Relaxed structures: P4/mbm Hf3Si2(110) on C2/m MgV2O6(201)

2 cells of Hf3Si2(110) on 2 of MgV2O6(201), with [001] along [010]; the film is strained by −4.0% and −4.8% in the plane and +3.2% along its normal. The learned potential PET-MAD placed the film on the substrate, for up to three pairs of terminations. DFT then relaxed up to 6 Å on each side of the interface, with the rest of the substrate held and the rest of the film rigid, and the same atoms of each slab alone.

The interface (36 Hf, 14 Mg, 84 O, 24 Si and 28 V atoms), relaxed in r2SCAN+rVV10:
186
Lattice="3.4688 0 0 0 18.9666 0 0 0 50.4" pbc="T T F"
O 0 5.296 7.257
O 1.735 14.779 7.257
O 0.002 0.517 8.493
O 1.736 10 8.493
O 0.001 7.969 8.728
O 1.736 17.452 8.728
V 3.468 5.713 8.77
V 1.734 15.197 8.77
O 1.735 6.356 9.048
O 0.001 15.839 9.048
V 1.734 8.458 9.132
V 3.468 17.942 9.132
Mg 0 2.256 9.457
Mg 1.734 11.739 9.457
O 3.468 4.213 9.641
O 1.734 13.696 9.641
O 1.735 1.898 10.374
O 0.001 11.381 10.374
O 1.735 8.697 10.792
O 0.001 18.18 10.792
O 3.468 6.38 11.394
O 1.733 15.864 11.394
O 1.734 4.31 11.854
O 3.468 13.793 11.854
V 1.734 2.198 12.049
Mg 0 8.269 12.017
V 0 11.682 12.049
Mg 1.734 17.752 12.017
V 3.468 4.889 12.068
V 1.734 14.373 12.068
O 0 2.69 12.212
O 1.734 12.173 12.212
O 1.734 0.687 12.74
O 3.468 10.171 12.74
O 1.734 7.815 13.259
O 0 17.298 13.259
O 0 5.145 13.733
O 1.734 14.628 13.733
O 1.734 2.806 14.303
O 0 12.29 14.303
O 0 0.757 14.803
O 1.734 10.24 14.803
V 1.734 8.111 14.909
V 0 17.595 14.909
V 1.734 1.301 15.044
Mg 1.734 4.706 14.977
V 0 10.784 15.044
Mg 0 14.19 14.977
O 0 8.656 15.151
O 1.734 18.139 15.151
O 1.734 6.606 15.65
O 0 16.09 15.65
O 0 4.268 16.221
O 1.734 13.751 16.221
O 1.734 1.597 16.695
O 0 11.081 16.695
O 1.734 8.742 17.265
O 0 18.225 17.265
O 0 6.693 17.764
O 1.734 16.176 17.764
Mg 0 1.159 17.938
V 0 4.564 17.871
Mg 1.734 10.642 17.938
V 1.734 14.047 17.871
V 1.734 7.237 18.005
V 0 16.72 18.005
O 1.734 5.108 18.112
O 0 14.591 18.112
O 0 3.059 18.612
O 1.734 12.542 18.612
O 1.734 0.72 19.182
O 0 10.203 19.182
O 1.734 7.533 19.656
O 0 17.017 19.656
O 0 5.195 20.226
O 1.734 14.678 20.226
O 1.734 3.145 20.726
O 0 12.629 20.726
V 1.734 1.017 20.833
V 0 10.5 20.833
Mg 0 7.095 20.9
Mg 1.734 16.578 20.9
V 0 3.689 20.967
V 1.734 13.173 20.967
O 0 1.561 21.074
O 1.734 11.044 21.074
O 0 8.995 21.574
O 1.734 18.478 21.574
O 1.734 6.656 22.144
O 0 16.139 22.144
O 3.436 3.987 22.658
O 1.768 13.468 22.658
O 1.716 1.645 23.063
O 0.017 11.129 23.063
V 1.611 0.069 23.587
Mg 1.69 3.604 23.57
V 0.121 9.553 23.585
Mg 0.045 13.087 23.572
V 1.817 6.875 23.808
O 1.854 8.943 23.814
V 3.385 16.358 23.809
O 3.348 18.426 23.816
O 0.097 7.361 24.237
O 1.635 16.845 24.238
O 1.77 5.343 24.686
O 3.433 14.828 24.688
O 1.035 3.096 25.395
O 0.694 12.577 25.4
O 1.511 0.564 25.458
O 0.22 10.045 25.456
Mg 1.954 9.3 25.908
Mg 3.245 18.789 25.91
V 1.536 4.522 26.429
V 0.196 14.005 26.434
O 2.086 7.551 26.741
V 1.34 2.003 26.797
V 0.391 11.478 26.802
O 3.106 17.046 26.752
O 3.282 5.199 26.992
O 1.92 14.691 26.991
O 3.065 1.491 27.314
O 2.135 10.969 27.316
Hf 0.345 7.135 27.788
Hf 1.377 16.621 27.794
O 0.521 9.217 28.038
O 1.211 18.706 28.048
O 1.158 3.462 28.261
O 0.577 12.945 28.26
Hf 2.917 0.103 29.113
Hf 2.773 4.645 29.081
Hf 2.283 9.586 29.11
Hf 2.431 14.132 29.08
Hf 0.982 2.473 30.092
Hf 0.752 11.957 30.089
Si 2.501 7.133 30.222
Si 2.702 16.618 30.224
Si 2.671 1.201 31.716
Hf 0.876 5.536 31.662
Si 2.532 10.684 31.715
Hf 0.858 15.02 31.661
Si 2.65 3.59 31.751
Hf 0.812 8.743 31.755
Si 2.554 13.074 31.75
Hf 0.923 18.227 31.757
Si 2.589 7.12 32.977
Si 2.614 16.603 32.977
Hf 0.899 2.389 33.487
Hf 0.835 11.872 33.486
Hf 2.602 0.02 34.263
Hf 2.6 4.758 34.263
Hf 2.602 9.504 34.263
Hf 2.6 14.242 34.263
Hf 0.867 7.131 35.044
Hf 0.867 16.614 35.044
Si 2.602 2.389 35.552
Si 2.602 11.873 35.552
Hf 0.868 0.752 36.813
Hf 0.867 4.026 36.813
Si 2.601 5.965 36.812
Si 2.603 8.299 36.814
Hf 0.868 10.236 36.813
Hf 0.867 13.509 36.813
Si 2.601 15.448 36.812
Si 2.603 17.782 36.814
Si 2.603 2.389 38.048
Si 2.603 11.872 38.048
Hf 0.867 7.133 38.597
Hf 0.867 16.616 38.597
Hf 2.599 0.009 39.333
Hf 2.599 4.767 39.332
Hf 2.599 9.492 39.333
Hf 2.599 14.251 39.332
Hf 0.868 2.39 40.101
Hf 0.868 11.874 40.101
Si 2.6 7.131 40.659
Si 2.6 16.614 40.659
Si 2.599 1.246 41.835
Si 2.601 3.534 41.835
Si 2.599 10.729 41.835
Si 2.601 13.017 41.835
Hf 0.867 5.47 41.928
Hf 0.866 8.792 41.931
Hf 0.867 14.953 41.928
Hf 0.866 18.275 41.931
Si 2.602 7.13 43.072
Si 2.602 16.613 43.072

The strained slab of P4/mbm Hf3Si2(110) alone (36 Hf and 24 Si atoms), relaxed in r2SCAN+rVV10:
60
Lattice="3.4688 0 0 0 18.9666 0 0 0 28" pbc="T T F"
Hf 0.852 6.865 6.678
Hf 0.852 16.349 6.678
Hf 2.586 4.474 7.408
Hf 2.586 9.256 7.408
Hf 2.586 13.957 7.408
Hf 2.586 18.739 7.408
Hf 0.852 2.123 8.207
Hf 0.852 11.607 8.207
Si 2.586 6.865 8.67
Si 2.586 16.348 8.67
Si 2.586 0.947 9.918
Si 2.586 3.299 9.918
Hf 0.852 5.227 9.919
Hf 0.852 8.502 9.919
Si 2.586 10.43 9.918
Si 2.586 12.783 9.918
Hf 0.852 14.711 9.919
Hf 0.852 17.986 9.919
Si 2.586 6.865 11.178
Si 2.586 16.348 11.178
Hf 0.852 2.123 11.69
Hf 0.852 11.606 11.69
Hf 2.585 4.492 12.472
Hf 2.587 9.237 12.472
Hf 2.585 13.975 12.472
Hf 2.587 18.721 12.472
Hf 0.852 6.865 13.253
Hf 0.852 16.348 13.253
Si 2.587 2.123 13.761
Si 2.587 11.607 13.761
Hf 0.853 0.486 15.022
Hf 0.851 3.76 15.021
Si 2.586 5.699 15.021
Si 2.587 8.033 15.023
Hf 0.853 9.97 15.022
Hf 0.851 13.243 15.021
Si 2.586 15.182 15.021
Si 2.587 17.516 15.023
Si 2.587 2.123 16.257
Si 2.587 11.606 16.257
Hf 0.851 6.867 16.805
Hf 0.851 16.35 16.805
Hf 2.584 4.501 17.541
Hf 2.583 9.226 17.542
Hf 2.584 13.985 17.541
Hf 2.583 18.709 17.542
Hf 0.852 2.124 18.31
Hf 0.852 11.608 18.31
Si 2.585 6.865 18.868
Si 2.585 16.348 18.868
Si 2.584 0.98 20.044
Si 2.586 3.268 20.044
Si 2.584 10.463 20.044
Si 2.586 12.751 20.044
Hf 0.851 5.203 20.137
Hf 0.85 8.526 20.14
Hf 0.851 14.687 20.137
Hf 0.85 18.009 20.14
Si 2.587 6.864 21.281
Si 2.587 16.347 21.281
